Relaxed crystal structures

Ca6Mg6Pd6H (P-6), no spin, relaxed in r2SCAN:
{"group": "P-6", "cell": {"a": 7.385, "c": 8.551}, "sites": [["Ca", "3j", 0.4153, 0.0089, 0], ["Ca", "3k", 0.4112, -0.0086, 0.5], ["Pd", "1a", 0, 0, 0], ["Pd", "1b", 0, 0, 0.5], ["Pd", "2h", "1/3", "2/3", 0.231], ["Pd", "2i", "2/3", "1/3", 0.2542], ["Mg", "6l", 0.7558, -0.0001, 0.2504], ["H", "1c", "1/3", "2/3", 0]]}

CaMgPd (P-62m), no spin, relaxed in r2SCAN:
{"group": "P-62m", "cell": {"a": 7.373, "c": 4.263}, "sites": [["Ca", "3f", 0.4137, 0, 0], ["Pd", "1a", 0, 0, 0], ["Pd", "2d", "1/3", "2/3", 0.5], ["Mg", "3g", 0.7566, 0, 0.5]]}

TbScPd (I41/amd), relaxed in r2SCAN:
{"group": "I4_1/amd", "origin": 2, "cell": {"a": 9.033, "c": 13.065}, "sites": [["Tb", "16g", 0.1875, 0.4375, 0.875], ["Sc", "8e", 0, 0.25, 0.062], ["Sc", "8d", 0, 0, 0.5], ["Pd", "16h", 0, 0.0709, 0.2909]]}

LuScPd (I41/amd), relaxed in r2SCAN:
{"group": "I4_1/amd", "origin": 2, "cell": {"a": 8.927, "c": 12.81}, "sites": [["Lu", "16g", 0.1864, 0.4364, 0.875], ["Sc", "8e", 0, 0.25, 0.0599], ["Sc", "8d", 0, 0, 0.5], ["Pd", "16h", 0, 0.072, 0.2891]]}

LuScPd (I41/amd), relaxed in BEEF-vdW:
{"group": "I4_1/amd", "origin": 2, "cell": {"a": 9.01, "c": 12.946}, "sites": [["Lu", "16g", 0.1861, 0.4361, 0.875], ["Sc", "8e", 0, 0.25, 0.0598], ["Sc", "8d", 0, 0, 0.5], ["Pd", "16h", 0, 0.0697, 0.2883]]}

ScZrPd (P4/nmm), relaxed in r2SCAN:
{"group": "P4/nmm", "origin": 2, "cell": {"a": 3.347, "c": 10.712}, "sites": [["Sc", "2c", 0.25, 0.25, 0.1011], ["Zr", "2c", 0.25, 0.25, 0.4065], ["Pd", "2c", 0.25, 0.25, 0.7508]]}

TbThPd (P42/mcm), relaxed in r2SCAN:
{"group": "P4_2/mcm", "cell": {"a": 7.186, "c": 5.987}, "sites": [["Tb", "4i", 0.1667, 0.1667, 0], ["Th", "4j", 0.3336, 0.3336, 0.5], ["Pd", "4e", 0, 0.5, 0.25]]}

BaSrPd (Pnma), relaxed in r2SCAN:
{"group": "Pnma", "cell": {"a": 8.865, "b": 4.401, "c": 11.379}, "sites": [["Ba", "4c", -0.02, 0.25, 0.1958], ["Sr", "4c", 0.1711, 0.25, 0.5392], ["Pd", "4c", 0.3274, 0.25, 0.8388]]}

LuScPd (C2/m), relaxed in r2SCAN:
{"group": "C2/m", "cell": {"a": 15.506, "b": 8.993, "c": 8.988, "beta": 125.48}, "sites": [["Sc", "8j", 0.1239, 0.184, 0.1883], ["Lu", "8j", 0.1261, 0.1873, 0.5618], ["Lu", "4i", 0.0612, 0, 0.8156], ["Lu", "4i", 0.3113, 0, 0.5617], ["Sc", "2d", 0, 0.5, 0.5], ["Sc", "2b", 0, 0.5, 0], ["Sc", "4e", 0.25, 0.25, 0], ["Pd", "4i", 0.2847, 0, 0.211], ["Pd", "4i", 0.2875, 0, 0.8642], ["Pd", "8j", 0.4638, 0.175, 0.2123]]}

Lu8Sc8Pd8H (C2/m), no spin, relaxed in r2SCAN:
{"group": "C2/m", "cell": {"a": 15.482, "b": 8.988, "c": 8.999, "beta": 125.39}, "sites": [["Sc", "8j", 0.1253, 0.1868, 0.1901], ["Lu", "8j", 0.1258, 0.188, 0.5612], ["Lu", "4i", 0.0625, 0, 0.8132], ["Lu", "4i", 0.3112, 0, 0.561], ["Sc", "2d", 0, 0.5, 0.5], ["Sc", "2b", 0, 0.5, 0], ["Sc", "4e", 0.25, 0.25, 0], ["Pd", "4i", 0.2831, 0, 0.2102], ["Pd", "4i", 0.2863, 0, 0.8611], ["Pd", "8j", 0.4643, 0.1762, 0.2115], ["H", "2a", 0, 0, 0]]}

LuScPd (P-62m), relaxed in r2SCAN:
{"group": "P-62m", "cell": {"a": 7.002, "c": 4.659}, "sites": [["Lu", "3f", 0.4098, 0, 0], ["Pd", "1a", 0, 0, 0], ["Pd", "2d", "1/3", "2/3", 0.5], ["Sc", "3g", 0.7411, 0, 0.5]]}

LuScPd (I4122), relaxed in r2SCAN:
{"group": "I4_122", "cell": {"a": 8.992, "c": 12.629}, "sites": [["Lu", "8c", 0, 0, 0.1863], ["Lu", "8d", 0.1867, 0.1867, 0], ["Sc", "8e", 0.8155, 0.1845, 0], ["Sc", "8f", 0.506, 0.25, 0.125], ["Pd", "16g", 0.0011, 0.1747, 0.4113]]}
